Relaxed structures from a DFT study of these cases:
- the reaction MoO2Cl2 → MoO2Cl* + Cl* on bare TiN(100)
- MoO2Cl2 adsorbed on bare TiN(100)

They can include metastable forms and reference structures, such as a clean host or a free molecule. Learned potentials proposed many of the starting structures, and made any amorphous part.

A slab (Cl2MoN52O2Ti52), relaxed in r2SCAN+rVV10 with the first 52 atoms held:
109
Lattice="10.77 0 0 0 10.77 0 0 0 25" pbc="T T F"
N 0 0 6
Ti 2.071 0.414 6
N 4.142 0.828 6
Ti 6.214 1.243 6
N 8.285 1.657 6
Ti 10.356 2.071 6
N 1.657 2.485 6
Ti 3.728 2.9 6
N 5.799 3.314 6
Ti 7.87 3.728 6
N 9.942 4.142 6
Ti 1.243 4.557 6
N 3.314 4.971 6
Ti 5.385 5.385 6
N 7.456 5.799 6
Ti 9.527 6.214 6
N 0.828 6.628 6
Ti 2.9 7.042 6
N 4.971 7.456 6
Ti 7.042 7.87 6
N 9.113 8.285 6
Ti 0.414 8.699 6
N 2.485 9.113 6
Ti 4.557 9.527 6
N 6.628 9.942 6
Ti 8.699 10.356 6
Ti 0 0 8.112
N 2.071 0.414 8.112
Ti 4.142 0.828 8.112
N 6.214 1.243 8.112
Ti 8.285 1.657 8.112
N 10.356 2.071 8.112
Ti 1.657 2.485 8.112
N 3.728 2.9 8.112
Ti 5.799 3.314 8.112
N 7.87 3.728 8.112
Ti 9.942 4.142 8.112
N 1.243 4.557 8.112
Ti 3.314 4.971 8.112
N 5.385 5.385 8.112
Ti 7.456 5.799 8.112
N 9.527 6.214 8.112
Ti 0.828 6.628 8.112
N 2.9 7.042 8.112
Ti 4.971 7.456 8.112
N 7.042 7.87 8.112
Ti 9.113 8.285 8.112
N 0.414 8.699 8.112
Ti 2.485 9.113 8.112
N 4.557 9.527 8.112
Ti 6.628 9.942 8.112
N 8.699 10.356 8.112
Ti 2.08 0.416 10.224
N 4.146 0.826 10.24
Ti 6.218 1.218 10.218
N 8.286 1.652 10.244
Ti 10.358 2.064 10.227
N 1.658 2.485 10.235
Ti 3.726 2.908 10.224
N 5.798 3.315 10.245
Ti 7.867 3.744 10.215
N 9.938 4.146 10.24
Ti 1.236 4.553 10.226
N 3.317 4.974 10.239
Ti 5.404 5.419 10.232
Ti 9.493 6.234 10.216
N 0.825 6.626 10.242
Ti 2.914 7.045 10.216
Ti 0.388 8.694 10.216
N 2.487 9.113 10.246
Ti 4.593 9.508 10.216
Ti 8.677 10.317 10.207
N 10.766 10.766 10.242
N 7.454 5.801 10.272
N 4.972 7.458 10.272
N 9.116 8.283 10.256
N 6.627 9.944 10.256
Ti 7.047 7.878 10.361
Ti 0.009 0.008 12.23
Ti 4.135 0.837 12.231
Ti 8.286 1.658 12.226
Ti 1.658 2.483 12.235
Ti 5.789 3.313 12.231
Ti 9.956 4.126 12.23
Ti 3.304 4.959 12.232
Ti 0.829 6.622 12.227
Ti 2.477 9.121 12.229
N 6.207 1.266 12.35
N 7.874 3.701 12.331
N 5.37 5.363 12.345
N 9.549 6.199 12.321
N 2.874 7.035 12.332
N 7.028 7.85 12.341
N 0.439 8.703 12.349
N 4.535 9.542 12.322
N 8.718 10.386 12.298
N 2.071 0.414 12.384
N 10.355 2.069 12.386
N 3.726 2.898 12.384
N 1.241 4.554 12.385
Ti 7.471 5.748 12.423
Ti 4.919 7.447 12.424
Ti 9.146 8.286 12.527
Ti 6.615 9.971 12.528
Mo 7.208 8.116 14.342
O 9.056 8.329 14.432
O 6.686 9.902 14.432
Cl 7.561 5.663 14.874
Cl 4.808 7.492 14.874

A slab (Cl2MoN52O2Ti52), relaxed in r2SCAN+rVV10 with the first 52 atoms held:
109
Lattice="10.77 0 0 0 10.77 0 0 0 25" pbc="T T F"
N 0 0 6
Ti 2.071 0.414 6
N 4.142 0.828 6
Ti 6.214 1.243 6
N 8.285 1.657 6
Ti 10.356 2.071 6
N 1.657 2.485 6
Ti 3.728 2.9 6
N 5.799 3.314 6
Ti 7.87 3.728 6
N 9.942 4.142 6
Ti 1.243 4.557 6
N 3.314 4.971 6
Ti 5.385 5.385 6
N 7.456 5.799 6
Ti 9.527 6.214 6
N 0.828 6.628 6
Ti 2.9 7.042 6
N 4.971 7.456 6
Ti 7.042 7.87 6
N 9.113 8.285 6
Ti 0.414 8.699 6
N 2.485 9.113 6
Ti 4.557 9.527 6
N 6.628 9.942 6
Ti 8.699 10.356 6
Ti 0 0 8.112
N 2.071 0.414 8.112
Ti 4.142 0.828 8.112
N 6.214 1.243 8.112
Ti 8.285 1.657 8.112
N 10.356 2.071 8.112
Ti 1.657 2.485 8.112
N 3.728 2.9 8.112
Ti 5.799 3.314 8.112
N 7.87 3.728 8.112
Ti 9.942 4.142 8.112
N 1.243 4.557 8.112
Ti 3.314 4.971 8.112
N 5.385 5.385 8.112
Ti 7.456 5.799 8.112
N 9.527 6.214 8.112
Ti 0.828 6.628 8.112
N 2.9 7.042 8.112
Ti 4.971 7.456 8.112
N 7.042 7.87 8.112
Ti 9.113 8.285 8.112
N 0.414 8.699 8.112
Ti 2.485 9.113 8.112
N 4.557 9.527 8.112
Ti 6.628 9.942 8.112
N 8.699 10.356 8.112
Ti 2.079 0.413 10.226
N 4.145 0.823 10.241
Ti 6.214 1.228 10.212
N 8.286 1.65 10.241
Ti 10.36 2.059 10.225
N 1.657 2.486 10.236
Ti 3.724 2.91 10.224
N 5.797 3.323 10.242
Ti 7.869 3.744 10.21
N 9.939 4.147 10.241
Ti 1.236 4.56 10.229
N 3.316 4.976 10.242
Ti 5.394 5.438 10.224
Ti 9.496 6.245 10.221
Ti 2.933 7.051 10.224
N 4.97 7.458 10.236
Ti 0.386 8.689 10.229
N 2.485 9.112 10.249
Ti 4.587 9.489 10.224
Ti 8.687 10.308 10.222
N 10.768 10.763 10.244
N 7.455 5.801 10.265
N 0.83 6.629 10.253
Ti 7.038 7.868 10.33
N 9.112 8.282 10.26
N 6.629 9.94 10.262
Ti 4.127 0.849 12.229
Ti 8.292 1.668 12.224
Ti 1.653 2.484 12.234
Ti 5.794 3.301 12.223
Ti 9.956 4.123 12.229
Ti 3.308 4.962 12.233
Ti 0.815 6.632 12.24
Ti 2.497 9.122 12.236
Ti 0.005 10.764 12.236
N 6.206 1.271 12.326
N 7.874 3.697 12.319
N 5.368 5.363 12.332
N 9.553 6.198 12.314
N 6.985 7.864 12.314
N 4.533 9.542 12.336
N 8.714 10.375 12.31
N 2.072 0.414 12.384
N 10.355 2.067 12.385
N 3.725 2.903 12.384
N 1.242 4.559 12.385
Ti 7.472 5.756 12.394
N 2.894 7.041 12.37
N 0.452 8.705 12.356
Ti 6.613 10.001 12.376
Ti 9.094 8.277 12.602
Ti 4.94 7.444 12.73
Mo 7.295 7.887 14.334
O 5.231 7.494 14.451
O 9.109 8.276 14.536
Cl 6.674 10.182 14.843
Cl 7.606 5.553 14.855

A slab (Cl2MoN52O2Ti52), relaxed in r2SCAN+rVV10 with the first 52 atoms held:
109
Lattice="10.77 0 0 0 10.77 0 0 0 25" pbc="T T F"
N 0 0 6
Ti 2.071 0.414 6
N 4.142 0.828 6
Ti 6.214 1.243 6
N 8.285 1.657 6
Ti 10.356 2.071 6
N 1.657 2.485 6
Ti 3.728 2.9 6
N 5.799 3.314 6
Ti 7.87 3.728 6
N 9.942 4.142 6
Ti 1.243 4.557 6
N 3.314 4.971 6
Ti 5.385 5.385 6
N 7.456 5.799 6
Ti 9.527 6.214 6
N 0.828 6.628 6
Ti 2.9 7.042 6
N 4.971 7.456 6
Ti 7.042 7.87 6
N 9.113 8.285 6
Ti 0.414 8.699 6
N 2.485 9.113 6
Ti 4.557 9.527 6
N 6.628 9.942 6
Ti 8.699 10.356 6
Ti 0 0 8.112
N 2.071 0.414 8.112
Ti 4.142 0.828 8.112
N 6.214 1.243 8.112
Ti 8.285 1.657 8.112
N 10.356 2.071 8.112
Ti 1.657 2.485 8.112
N 3.728 2.9 8.112
Ti 5.799 3.314 8.112
N 7.87 3.728 8.112
Ti 9.942 4.142 8.112
N 1.243 4.557 8.112
Ti 3.314 4.971 8.112
N 5.385 5.385 8.112
Ti 7.456 5.799 8.112
N 9.527 6.214 8.112
Ti 0.828 6.628 8.112
N 2.9 7.042 8.112
Ti 4.971 7.456 8.112
N 7.042 7.87 8.112
Ti 9.113 8.285 8.112
N 0.414 8.699 8.112
Ti 2.485 9.113 8.112
N 4.557 9.527 8.112
Ti 6.628 9.942 8.112
N 8.699 10.356 8.112
Ti 2.054 0.411 10.215
N 4.147 0.83 10.243
Ti 6.252 1.22 10.206
Ti 10.336 2.036 10.215
N 1.653 2.482 10.241
Ti 3.736 2.902 10.227
N 5.803 3.31 10.242
Ti 7.875 3.701 10.216
N 9.943 4.138 10.242
Ti 1.246 4.55 10.227
N 3.314 4.971 10.235
Ti 5.383 5.394 10.224
N 7.456 5.8 10.246
Ti 9.524 6.229 10.216
N 0.825 6.631 10.24
Ti 2.892 7.04 10.225
N 4.974 7.459 10.24
Ti 7.061 7.907 10.216
Ti 0.38 8.718 10.232
N 2.484 9.112 10.245
Ti 4.582 9.532 10.217
N 8.287 1.66 10.256
N 9.112 8.286 10.272
N 6.625 9.941 10.256
N 10.768 10.768 10.273
Ti 8.692 10.362 10.359
Ti 4.141 0.831 12.226
Ti 1.672 2.499 12.23
Ti 5.793 3.323 12.23
Ti 9.946 4.144 12.227
Ti 3.317 4.971 12.235
Ti 7.447 5.791 12.229
Ti 0.842 6.617 12.233
Ti 4.963 7.449 12.231
Ti 2.485 9.104 12.231
N 2.098 0.418 12.33
N 6.183 1.262 12.298
N 10.37 2.093 12.319
N 7.866 3.755 12.348
N 9.534 6.188 12.333
N 7.028 7.848 12.322
N 0.436 8.685 12.345
N 8.716 10.336 12.34
Ti 0.044 0.015 12.428
N 3.73 2.899 12.386
N 1.245 4.555 12.385
N 5.385 5.385 12.385
N 2.901 7.04 12.385
Ti 9.126 8.229 12.421
N 4.535 9.521 12.351
Ti 8.287 1.688 12.523
Ti 6.596 9.929 12.531
Mo 8.472 10.545 14.341
O 8.243 1.615 14.437
O 6.683 10.007 14.425
Cl 0.145 0.117 14.878
Cl 9.085 8.132 14.871

A slab (Cl2MoN52O2Ti52), relaxed in r2SCAN+rVV10 with the first 52 atoms held:
109
Lattice="10.77 0 0 0 10.77 0 0 0 25" pbc="T T F"
N 0 0 6
Ti 2.071 0.414 6
N 4.142 0.828 6
Ti 6.214 1.243 6
N 8.285 1.657 6
Ti 10.356 2.071 6
N 1.657 2.485 6
Ti 3.728 2.9 6
N 5.799 3.314 6
Ti 7.87 3.728 6
N 9.942 4.142 6
Ti 1.243 4.557 6
N 3.314 4.971 6
Ti 5.385 5.385 6
N 7.456 5.799 6
Ti 9.527 6.214 6
N 0.828 6.628 6
Ti 2.9 7.042 6
N 4.971 7.456 6
Ti 7.042 7.87 6
N 9.113 8.285 6
Ti 0.414 8.699 6
N 2.485 9.113 6
Ti 4.557 9.527 6
N 6.628 9.942 6
Ti 8.699 10.356 6
Ti 0 0 8.112
N 2.071 0.414 8.112
Ti 4.142 0.828 8.112
N 6.214 1.243 8.112
Ti 8.285 1.657 8.112
N 10.356 2.071 8.112
Ti 1.657 2.485 8.112
N 3.728 2.9 8.112
Ti 5.799 3.314 8.112
N 7.87 3.728 8.112
Ti 9.942 4.142 8.112
N 1.243 4.557 8.112
Ti 3.314 4.971 8.112
N 5.385 5.385 8.112
Ti 7.456 5.799 8.112
N 9.527 6.214 8.112
Ti 0.828 6.628 8.112
N 2.9 7.042 8.112
Ti 4.971 7.456 8.112
N 7.042 7.87 8.112
Ti 9.113 8.285 8.112
N 0.414 8.699 8.112
Ti 2.485 9.113 8.112
N 4.557 9.527 8.112
Ti 6.628 9.942 8.112
N 8.699 10.356 8.112
Ti 2.057 0.411 10.214
N 4.148 0.829 10.243
Ti 6.252 1.22 10.206
Ti 10.335 2.037 10.216
N 1.653 2.482 10.24
Ti 3.736 2.902 10.227
N 5.803 3.31 10.242
Ti 7.874 3.701 10.215
N 9.943 4.138 10.242
Ti 1.246 4.55 10.227
N 3.315 4.971 10.235
Ti 5.383 5.394 10.225
N 7.456 5.801 10.246
Ti 9.524 6.228 10.216
N 0.825 6.631 10.239
Ti 2.891 7.04 10.225
N 4.974 7.459 10.24
Ti 7.061 7.907 10.215
Ti 0.38 8.718 10.232
N 2.484 9.112 10.245
Ti 4.582 9.532 10.218
N 8.286 1.66 10.256
N 9.112 8.286 10.272
N 6.626 9.941 10.256
N 10.769 10.768 10.272
Ti 8.691 10.362 10.362
Ti 4.141 0.829 12.226
Ti 1.673 2.5 12.23
Ti 5.791 3.323 12.23
Ti 9.947 4.142 12.227
Ti 3.316 4.972 12.235
Ti 7.448 5.791 12.229
Ti 0.84 6.618 12.232
Ti 4.963 7.45 12.231
Ti 2.487 9.102 12.231
N 2.098 0.418 12.332
N 6.184 1.262 12.299
N 10.37 2.092 12.321
N 7.867 3.752 12.349
N 9.534 6.188 12.332
N 7.028 7.848 12.321
N 0.436 8.684 12.344
N 4.533 9.52 12.349
N 8.722 10.343 12.342
Ti 0.054 0.015 12.422
N 3.731 2.899 12.386
N 1.245 4.555 12.386
N 5.385 5.385 12.384
N 2.901 7.04 12.384
Ti 9.122 8.233 12.425
Ti 8.283 1.689 12.529
Ti 6.599 9.929 12.526
Mo 8.447 10.518 14.342
O 8.24 1.597 14.432
O 6.663 9.997 14.434
Cl 0.134 0.101 14.873
Cl 9.073 8.12 14.875
